Relaxed structures: amorphous Si73Ba27 oxynitride with 32% N

A learned potential made each cell by melting and quenching, and DFT then relaxed it at 0 K.

A cell of the glass, with its volume free (Ba11N20O41Si30), relaxed in r2SCAN+rVV10:
102
Lattice="11.4644 0 0 0 11.4644 0 0 0 11.4644" pbc="T T T"
N 8.573 4.483 0.03
Si 9.581 0.874 0.07
O 1.181 0.059 0.417
Ba 6.484 8.261 0.433
N 10.451 2.264 0.648
N 3.741 4.826 0.582
Si 0.56 9.938 0.663
O 1.858 6.87 0.986
Si 2.697 11.117 0.977
N 8.807 11.282 1.18
Si 7.052 11.368 1.167
Si 2.921 8.093 1.329
N 2.103 9.541 1.341
Si 4.815 1.766 1.583
Si 8.671 4.883 1.626
O 8.287 6.486 1.818
N 3.224 0.98 1.905
O 11.023 9.896 1.943
N 6.513 1.407 1.954
O 6.451 10.211 2.097
Si 10.544 2.813 2.241
Si 3.554 4.359 2.217
O 2.149 3.39 2.312
N 10.358 4.587 2.26
O 4.714 3.163 2.365
Si 9.514 10.313 2.451
O 7.562 4.079 2.556
O 3.95 8.187 2.563
O 8.703 8.879 2.621
N 0.248 1.749 3.015
Si 1.982 1.885 2.951
Si 7.485 2.476 3.006
N 9.194 2.174 3.147
Si 8.588 7.362 3.218
Si 11.162 5.648 3.437
N 1.123 6.455 3.507
N 3.723 5.223 3.634
O 10.088 6.892 3.606
Si 10.311 1.103 3.965
N 9.748 11 3.955
Si 3.875 8.882 4.104
Si 2.53 6.144 4.339
N 3.022 10.307 4.251
O 2.637 1.603 4.429
O 7.61 6.994 4.399
Ba 0.509 9.072 4.45
O 6.84 2.451 4.496
O 5.368 8.999 4.63
Ba 6.651 11.106 4.595
O 11.066 4.688 4.83
O 3.089 7.629 4.937
Si 2.998 0.151 5.286
O 10.613 1.758 5.408
Ba 8.417 4.448 5.381
Ba 4.543 3.372 5.462
O 2.044 5.384 5.832
Si 0.437 5.333 6.097
O 11.259 6.848 6.173
O 1.631 11.388 6.218
N 4.291 0.633 6.297
Ba 6.239 7.75 6.423
O 10.162 9.083 6.524
O 7.58 9.993 6.95
Si 10.264 1.642 6.966
O 9.496 0.199 7.082
O 8.735 7.169 7.349
Si 10.325 7.614 7.278
Si 9.133 10.091 7.311
O 0.012 4.562 7.438
O 6.893 5.28 7.44
N 9.291 2.864 7.54
Si 1.252 0.327 7.757
O 0.208 1.585 7.773
Si 4.143 1.163 7.885
O 4.889 2.581 8.173
O 2.57 1.114 8.426
Si 10.23 3.99 8.383
Si 7.925 6.105 8.383
Ba 7.399 0.943 8.542
O 11.143 7.53 8.621
N 0.688 10.481 8.562
O 9.233 5.246 8.772
Ba 2.094 8.344 8.936
O 9.441 9.811 8.9
O 4.869 0.161 9.024
O 7.151 6.766 9.621
Si 10.904 10.197 9.636
N 10.823 3.643 9.9
O 2.196 5.926 9.982
Ba 5.896 4.224 10.233
O 10.435 0.139 10.395
O 8.567 1.899 10.642
Ba 1.545 2.56 10.609
Si 5.036 0.206 10.65
N 11.441 9.117 10.828
Ba 10.853 6.429 10.879
Si 9.583 3.263 10.96
N 6.549 11.143 11.025
O 3.761 10.825 11.233
O 4.787 1.744 11.348
Si 2.92 6.103 11.387
O 3.85 7.611 11.443

A cell of the glass, with its volume free (Ba11N18O40Si28), relaxed in r2SCAN+rVV10:
97
Lattice="11.3779 0 0 0 11.3779 0 0 0 11.3779" pbc="T T T"
O 4.412 3.162 0.023
O 0.642 3.489 0.191
Si 6.306 8.263 0.184
O 7.093 3.041 0.301
N 10.41 0.421 0.361
Si 3.674 6.751 0.366
N 1.138 9.888 0.365
Si 8.541 6.523 0.603
Si 8.593 3.564 0.746
O 6.963 6.875 0.727
O 1.665 1.077 0.999
Ba 3.765 10.408 0.999
Si 0.431 11.223 1.071
O 6.318 9.439 1.227
N 8.831 5.08 1.322
Ba 7.855 0.08 1.376
Si 1.298 2.587 1.39
Si 4.114 3.94 1.45
N 4.406 5.56 1.388
Ba 0.642 6.159 1.416
O 2.828 7.688 1.385
O 9.281 7.787 1.351
O 2.567 3.479 1.908
O 9.014 2.592 1.994
O 5.097 3.258 2.594
O 0.273 2.638 2.656
O 0.302 11.167 2.726
Ba 6.828 5.128 3.014
Si 9.184 8.049 2.986
Si 10.107 2.862 3.209
O 9.676 9.597 3.21
N 4.966 0.715 3.381
O 10.48 7.133 3.461
Ba 3.923 7.317 3.634
O 3.647 9.754 3.56
N 7.734 7.655 3.703
Si 11.096 10.179 3.864
Si 5.128 2.272 3.956
N 10.133 4.317 3.983
O 0.849 8.953 3.961
O 1.525 6.335 4.111
N 9.563 1.648 4.287
Si 4.235 10.989 4.332
O 6.778 2.401 4.449
Si 0.407 7.441 4.382
Ba 1.689 3.738 4.903
O 4.176 2.951 5.046
Si 8.187 2.151 5.181
Si 7.563 7.215 5.286
N 10.887 10.739 5.431
Si 9.612 4.716 5.489
O 6.101 6.342 5.55
Si 10.191 0.821 5.687
N 8.867 6.265 5.825
O 11.321 7.661 5.926
O 3.986 11.108 5.879
O 8.48 3.57 6
O 4.072 7.976 6.153
O 8.522 0.97 6.339
O 6.953 8.365 6.386
N 10.905 5.082 6.621
Si 5.494 7.519 6.631
O 11.086 1.809 6.657
Si 10.255 6.713 6.747
Ba 1.925 9.624 6.744
N 1.567 3.459 7.801
O 1.874 0.688 7.875
Si 0.842 1.906 7.935
Si 0.58 4.807 7.954
O 1.511 6.207 8.14
Ba 8.609 9.657 8.118
Ba 4.405 0.635 8.196
O 5.469 7.064 8.233
N 9.952 7.372 8.197
Ba 8.342 2.717 8.524
O 4.799 9.61 8.612
Ba 3.976 4.618 8.812
O 5.851 2.754 9.298
Si 5.342 8.326 9.35
O 1.919 8.671 9.309
O 8.909 0.427 9.44
N 11.224 1.885 9.382
N 10.966 4.853 9.399
O 11.053 10.287 9.459
Si 10.306 6.553 9.585
Si 1.676 7.025 9.6
O 6.88 8.648 10.013
Si 10.404 0.404 10.076
Si 11.022 3.353 10.271
Si 0.64 9.208 10.335
O 8.929 6.49 10.426
N 0.157 7.451 10.407
N 2.696 6.09 10.514
O 9.488 3.196 10.825
Si 5.778 2.364 10.886
N 4.779 7.818 10.896
O 5.688 0.802 11.154

A cell of the glass, with its volume free (Ba11N20O41Si30), relaxed in r2SCAN+rVV10:
102
Lattice="11.5025 0 0 0 11.5025 0 0 0 11.5025" pbc="T T T"
N 2.821 2.68 0.038
O 2.629 11.085 0.053
O 7.027 8.002 0.534
Si 4.2 6.479 0.627
O 0.184 1.812 0.653
N 5.603 5.556 0.677
Ba 1.447 8.106 0.722
N 2.736 5.504 0.886
N 10.479 4.215 1.004
O 7.956 3.12 1.054
O 8.293 5.81 1.17
Si 6.829 6.569 1.204
O 6.622 11.301 1.302
Ba 9.08 0.347 1.473
Si 8.906 4.324 1.536
O 4.919 1.661 1.615
Si 3.359 2.229 1.619
Si 11.373 2.983 1.797
Si 2.56 11.093 1.76
O 4.148 10.635 1.904
O 4.12 7.434 2.039
Si 5.376 0.177 2.226
O 1.218 3.761 2.239
O 1.486 10.056 2.286
N 2.419 1.121 2.392
Si 2.458 4.749 2.429
O 3.646 3.606 2.52
Ba 6.181 3.587 2.83
O 6.527 6.749 2.896
N 10.618 2.316 3.129
O 5.891 9.211 3.093
O 8.809 4.356 3.236
Si 5.231 7.764 3.158
O 8.266 10.522 3.629
N 5.765 0.225 3.945
N 2.32 5.603 3.916
Si 10.11 3.638 4.031
O 11.073 5.007 4.075
Si 6.749 10.215 4.077
O 4.489 7.453 4.588
Ba 1.575 1.027 4.765
O 4.935 4.953 4.768
Ba 8.456 6.866 4.794
Si 0.966 5.135 5
Si 3.676 6.026 4.955
O 7.139 3.665 5.375
Si 5.253 0.841 5.514
O 4.892 2.5 5.509
N 6.827 9.361 5.538
N 9.776 3.203 5.667
N 1.127 3.615 5.744
Si 5.579 3.949 5.909
O 10.195 8.392 5.939
O 0.464 6.376 5.98
Ba 9.17 10.818 6.018
N 3.873 0.265 6.256
O 6.609 0.677 6.429
O 3.101 5.983 6.4
Si 8.318 3.495 6.521
Si 5.765 8.591 6.513
Si 11.264 3.237 6.616
O 6.398 7.091 6.777
Si 11.091 7.42 6.833
O 1.894 10.382 7.207
O -0.001 1.722 7.287
N 8.304 5.016 7.331
N 4.509 9.138 7.43
Si 3.587 10.571 7.369
N 5.591 4.513 7.461
O 8.125 2.306 7.607
O 10.904 4.206 7.841
Si 6.717 5.753 7.772
O 0.616 8.229 7.83
Si 7.098 1.023 7.993
O 10.159 6.711 7.978
Ba 3.646 2.637 8.217
Si 0.75 9.781 8.209
N 10.9 10.799 8.331
Si 9.702 5.167 8.378
N 7.993 11.189 8.509
Ba 3.118 6.966 8.598
Si 11.354 0.941 8.709
O 5.931 1.596 8.926
O 3.549 11.168 9.006
O 6.867 6.321 9.248
Si 9.382 11.148 9.413
O 10.03 1.213 9.626
N 1.273 1.101 9.701
O 1.461 9.778 9.706
O 3.476 4.753 9.839
N 9.536 4.896 9.997
Si 2.258 11.197 10.02
Ba 6.824 3.823 10.269
Ba 9.011 7.623 10.42
N 0.879 3.962 10.583
O 9.403 10.289 10.756
Ba 5.624 9.817 10.907
Si 1.206 2.307 10.983
Si 10.934 4.93 10.975
O 3.866 7.618 11.024
Si 2.526 4.371 11.058
O 11.373 6.491 11.151

A cell of the glass, with its volume free (Ba10N18O39Si28), relaxed in r2SCAN+rVV10:
95
Lattice="11.056 0 0 0 11.056 0 0 0 11.056" pbc="T T T"
N 3.265 6.997 0.062
O 5.162 0.654 0.78
Si 5.089 10.149 0.986
Si 0.217 2.65 1.142
N 1.717 3.524 1.218
Si 2.252 10.67 1.165
O 10.115 3.776 1.265
Si 8.624 6.508 1.392
N 3.508 9.612 1.424
Ba 8.936 10.976 1.376
N 7.235 7.578 1.454
Si 3.262 7.889 1.482
N 10.076 7.241 1.744
O 0.705 10.41 1.721
Ba 5.624 3.17 1.959
O 1.69 7.922 1.974
O 8.155 5.105 2.12
O 2.472 0.829 2.325
O 6.023 9.74 2.338
O 8.096 2.352 2.359
Si 8.93 3.711 2.362
O 11.034 1.752 2.552
Si 1.949 4.483 2.64
O 3.523 4.953 2.669
Si 0.363 7.297 2.724
N 4.488 7.496 2.704
Si 6.169 8.095 2.706
Si 0.94 0.503 2.95
O 0.973 5.76 2.898
Si 4.471 5.98 3.562
N 6.022 5.43 3.662
O 9.553 3.826 3.904
O 1.721 3.651 4.058
Ba 4.374 10.818 4.062
O 0.267 8.182 4.171
N 6.834 8.023 4.302
N 9.15 9.967 4.274
O 5.728 2.04 4.426
O 8.675 6.217 4.503
N 0.885 10.925 4.456
Si 7.035 6.319 4.615
Si 10.762 9.725 4.775
Si 9.559 5.002 5.021
Ba 8.513 1.609 5.075
O 3.76 6.079 5.062
Si 7.885 9.203 5.078
O 0.029 5.4 5.321
Si 1.058 4.118 5.488
O 6.801 10.396 5.572
Si 5.456 2.441 5.986
O 4.171 3.516 6.012
O 6.789 5.846 6.195
O 0.419 2.9 6.256
O 8.942 4.405 6.403
Si 3.721 5.028 6.382
Ba 1.715 7.527 6.412
O 2.095 4.859 6.501
O 8.387 8.384 6.458
N 10.856 9.664 6.543
Ba 2.217 1.166 6.575
O 4.498 9.477 6.554
N 4.895 1.028 6.76
Si 5.654 10.597 6.82
N 6.705 3.085 6.904
Si 7.399 4.555 7.021
O 9.614 1.2 7.33
Si 9.739 8.573 7.417
O 4.152 5.809 7.679
Si 10.377 10.938 7.736
Ba 5.859 7.614 7.805
O 10.557 7.273 7.854
O 6.579 10.321 8.152
O 7.675 5.13 8.538
O 0.718 0.385 8.561
N 9.431 9.817 8.585
Ba 10.204 3.421 8.665
Si 7.843 9.938 9.263
Ba 5.789 1.818 9.45
O 2.245 2.323 9.664
N 7.652 8.338 9.697
O 1.146 4.689 9.864
Si 1.196 1.09 9.989
Si 7.301 5.163 10.158
O 7.731 0.111 10.287
N 5.945 6.264 10.418
Ba 0.335 7.016 10.402
Si 2.301 3.797 10.564
N 3.937 4.215 10.572
Si 4.303 5.812 10.643
O 2.158 10.992 10.647
O 7.077 3.683 10.671
O 8.602 5.949 10.846
N 10.989 1.665 10.881
Si 6.65 7.839 10.892
O 5.48 9.005 10.967

A cell of the glass, with its volume free (Ba10N18O39Si28), relaxed in r2SCAN+rVV10:
95
Lattice="11.5886 0 0 0 11.5886 0 0 0 11.5886" pbc="T T T"
N 2.422 0.15 0
Si 11.535 6.26 0.047
Ba 9.685 9.706 0.024
Si 10.428 3.547 0.194
Si 2.804 5.311 0.165
N 2.95 3.712 0.673
O 9.002 3.163 0.848
O 5.732 6.075 1.097
N 0.093 3.431 1.349
O 3.181 6.467 1.331
Si 2.789 0.354 1.63
O 0.025 6.183 1.722
O 4.37 0.465 1.833
Si 1.81 3.185 1.761
Si 4.618 6.891 1.994
O 4.771 8.456 2.009
O 2.015 1.646 2.305
Ba 6.753 3.841 2.252
O 2.07 10.66 2.445
O 10.131 11.165 2.402
Si 0.077 4.759 2.516
N 1.613 4.225 3.119
Ba 5.859 10.394 3.13
Ba 9.861 2.084 3.155
O 4.872 6.07 3.402
O 10.595 4.772 3.655
Si 9.974 10.468 3.842
Si 1.573 10.176 3.887
N 8.61 9.508 3.959
O 7.279 1.215 4.143
O 8.205 4.135 4.209
N 11.556 9.672 4.282
O 1.894 6.533 4.361
O 2.651 9.072 4.393
Si 1.932 4.893 4.613
Ba 10.285 7.139 4.666
O 3.548 4.538 5.014
Si 4.585 5.793 4.968
O 1.579 11.35 5.104
O 6.406 8.422 5.214
N 10.321 0.032 5.349
Si 2.481 7.735 5.294
Si 7.808 9.348 5.453
Si 8.896 3.987 5.627
Si 7.059 0.775 5.668
Si 0.113 10.717 5.723
N 3.992 7.213 5.833
O 6.928 10.732 5.752
N 10.159 2.783 5.883
N 6.009 5.807 5.891
Ba 2.722 2.016 5.977
N 1.115 4.388 5.955
O 5.663 1.373 6.324
O 9.929 5.144 6.298
Si 5.667 7.481 6.31
O 1.288 7.894 6.396
Si 9.841 1.236 6.519
N 8.795 8.614 6.545
Si 11.201 4.038 6.611
O 8.25 1.097 6.745
O 7.694 3.696 6.69
Si 6.511 4.75 7.128
N 0.326 10.234 7.345
O 5.251 3.728 7.445
Si 5.329 2.09 7.79
O 5.96 7.896 7.848
Si 0.731 8.596 7.793
N 10.68 1.052 8.058
O 10.86 7.911 8.133
Si 9.344 8.617 8.076
O 3.795 1.742 8.159
N 11.481 3.788 8.243
N 7.157 5.534 8.419
Ba 2.144 5.568 8.446
Si 10.963 11.017 8.6
O 9.584 10.129 8.773
Si 6.957 7.073 8.92
O 1.829 8.288 8.889
O 6.314 1.791 9.005
Si 11.408 2.363 9.032
O 8.326 7.959 9.195
Ba 8.2 3.404 9.51
O 1.276 1.739 9.602
N 0.109 10.896 10.122
O 6.233 7.012 10.39
Si 1.252 0.402 10.518
O 10.615 2.509 10.495
O 4.054 5.554 10.625
Ba 4.426 2.041 10.804
N 1.447 5.896 10.971
O 6.301 4.193 11.089
Si 5.644 5.652 11.087
O 10.389 5.108 11.227
O 11.133 7.807 11.397
Ba 2.142 8.665 11.369

A cell of the glass, with its volume free (Ba11N20O41Si30), relaxed in r2SCAN+rVV10:
102
Lattice="11.271 0 0 0 11.271 0 0 0 11.271" pbc="T T T"
N 8.464 10.931 0.087
Ba 3.941 2.133 0.179
N 1.342 4.435 0.236
O 10.288 2.939 0.436
O 8.273 8.085 0.543
O 3.909 10.215 0.812
Si 8.207 9.66 1.14
O 7.489 3.82 1.412
Si 5.102 9.191 1.43
Ba 0.073 0.811 1.45
Ba 9.829 5.715 1.494
Si 4.224 5.946 1.469
O 4.447 7.58 1.573
Ba 1.611 8.044 1.634
Si 1.62 4.308 1.955
Ba 7.385 1.306 2.137
N 6.73 9.569 2.068
O 2.018 2.766 2.188
O 2.825 5.537 2.247
O 9.295 10.039 2.332
O 4.918 2.438 2.351
O 5.348 5.227 2.39
Si 6.799 4.47 2.681
O 0.474 4.812 2.958
O 7.741 5.769 2.959
N 4.698 9.599 3.347
N 0.342 9.45 3.375
Si 9.985 9.215 3.592
Si 6.295 9.26 3.726
N 9.353 7.72 3.773
Si 5.088 2.595 3.922
N 6.627 3.437 4.107
Si 7.987 6.89 4.104
O 6.545 7.683 4.191
N 2.472 11.222 4.176
N 8.867 1.849 4.345
O 5.467 1.051 4.419
O 0.005 0.591 4.453
Si 1.018 10.503 4.474
Si 3.688 10.178 4.582
Ba 1.622 2.578 4.846
O 4.027 3.304 4.9
Ba 4.122 6.136 4.982
O 9.491 10.221 5.027
O 3.111 8.695 5.124
N 6.921 10.103 5.107
Si 9.846 0.811 5.199
Si 7.701 2.638 5.274
O 8.146 5.938 5.391
Si 5.982 0.168 5.696
O 1.542 6.931 5.995
O 0.925 9.753 6.021
Si 8.265 9.65 6.075
Si 1.93 8.438 6.24
N 4.452 10.734 6.215
Ba 10.775 5.617 6.388
N 7.005 1.378 6.475
O 8.06 3.721 6.505
O 5.812 5.237 6.597
Si 7.388 5.238 6.636
O 8.515 8.176 6.657
N 9.949 1.162 6.817
O 1.162 3.898 7.101
O 8.312 10.524 7.418
Si 8.432 0.896 7.483
Ba 4.71 2.841 7.496
Si 4.08 9.859 7.675
N 2.729 8.726 7.753
O 2.245 1.624 7.854
O 8.157 5.933 7.92
O 5.468 9.048 8.065
Si 8.811 7.48 8.154
Si 1.576 2.997 8.349
N 10.433 7.486 8.492
Ba 0.36 11.032 8.463
O 4.289 6.794 8.991
O 8.481 1.343 9.069
Si 2.829 7.589 9.096
O 7.789 8.137 9.24
O 6.659 10.977 9.244
O 2.74 3.842 9.274
O 5.584 4.341 9.289
N 4.047 10.631 9.314
N 1.677 6.385 9.444
O 0.453 2.659 9.515
Si 5.602 9.827 9.519
Si 11.151 6.646 9.8
Si 5.128 5.72 9.918
N 10.438 5.091 9.967
Ba 7.996 3.861 10.093
Si 7.576 0.554 10.268
Si 2.395 5.088 10.34
O 2.737 8.579 10.428
Si 3.058 10.183 10.645
Si 11.193 3.765 10.663
O 6.486 6.334 10.673
Si 7.113 7.853 10.675
O 6.612 1.672 10.921
N 5.834 8.944 10.946
O 1.737 11.055 10.887
N 3.94 5.399 11.147
O 11.175 7.409 11.249
